Relaxed point defects in AlTaN2 (P63/mmc)

Each is one defect in a periodic cell, named by the atoms that it adds and removes. Nearby atoms may have rearranged, and its site needn't be the most stable one. Unless it was free, the lattice is the bulk crystal's, which may come from another functional.

One N vacancy (Al24N47Ta24, net moment 1 μB), relaxed in r2SCAN:
95
Lattice="-8.7275 -5.0388 0 8.7275 -5.0388 0 0 0 10.2759" pbc="T T T"
Al -1.494 -7.536 0.011
Al 1.494 -7.536 0.011
Al -5.815 -5.041 0
Al -2.914 -5.032 0.001
Al 0 -5.035 0
Al 2.914 -5.032 0.001
Al 5.815 -5.041 0
Al -4.356 -2.519 0.001
Al -1.458 -2.527 0.001
Al 1.458 -2.527 0.001
Al 4.356 -2.519 0.001
Al 0 -0.045 0.011
N -4.361 -5.88 1.127
N -1.461 -5.857 1.124
N 1.461 -5.857 1.124
N 4.361 -5.88 1.127
N -5.797 -3.364 1.124
N -2.909 -3.359 1.131
N 0 -3.356 1.127
N 2.909 -3.359 1.131
N 5.797 -3.364 1.124
N -1.47 -0.856 1.124
N 1.47 -0.856 1.124
Ta 0 -6.713 2.544
Ta -7.268 -4.202 2.544
Ta 7.268 -4.202 2.544
Ta -2.902 -6.723 2.567
Ta 2.902 -6.723 2.567
Ta -4.362 -4.2 2.57
Ta -1.455 -4.198 2.57
Ta 1.455 -4.198 2.57
Ta 4.362 -4.2 2.57
Ta -2.91 -1.68 2.57
Ta 0 -1.671 2.567
Ta 2.91 -1.68 2.57
N -2.912 -8.395 4.012
N 0 -8.398 4
N 2.912 -8.395 4.012
N -4.363 -5.879 4.009
N -1.459 -5.878 4.012
N 1.459 -5.878 4.012
N 4.363 -5.879 4.009
N -2.909 -3.359 4.009
N 0 -3.359 4.009
N 2.909 -3.359 4.009
N -1.453 -0.844 4.012
N 1.453 -0.844 4.012
Al 0 -10.071 5.129
Al -4.362 -7.557 5.137
Al -1.449 -7.561 5.129
Al 1.449 -7.561 5.129
Al 4.362 -7.557 5.137
Al -5.823 -5.036 5.133
Al -2.91 -5.041 5.137
Al 0 -5.044 5.133
Al 2.91 -5.041 5.137
Al 5.823 -5.036 5.133
Al -1.453 -2.519 5.137
Al 1.453 -2.519 5.137
N -1.452 -9.236 6.272
N 1.452 -9.236 6.272
N -5.819 -6.717 6.269
N -2.908 -6.719 6.271
N 0 -6.721 6.272
N 2.908 -6.719 6.271
N 5.819 -6.717 6.269
N -4.365 -4.199 6.269
N -1.454 -4.2 6.269
N 1.454 -4.2 6.269
N 4.365 -4.199 6.269
N 0 -1.678 6.271
Ta -2.907 -8.397 7.71
Ta 0 -8.398 7.717
Ta 2.907 -8.397 7.71
Ta -4.365 -5.878 7.707
Ta -1.455 -5.881 7.71
Ta 1.455 -5.881 7.71
Ta 4.365 -5.878 7.707
Ta -2.909 -3.359 7.705
Ta 0 -3.361 7.707
Ta 2.909 -3.359 7.705
Ta -1.452 -0.839 7.71
Ta 1.452 -0.839 7.71
N -2.912 -6.717 9.147
N 2.912 -6.717 9.147
N -4.362 -4.199 9.144
N -1.456 -4.198 9.144
N 1.456 -4.198 9.144
N 4.362 -4.199 9.144
N -2.91 -1.681 9.144
N 0 -1.683 9.147
N 2.91 -1.681 9.144
N -1.443 -9.231 9.176
N 1.443 -9.231 9.176
N 0 -6.732 9.176
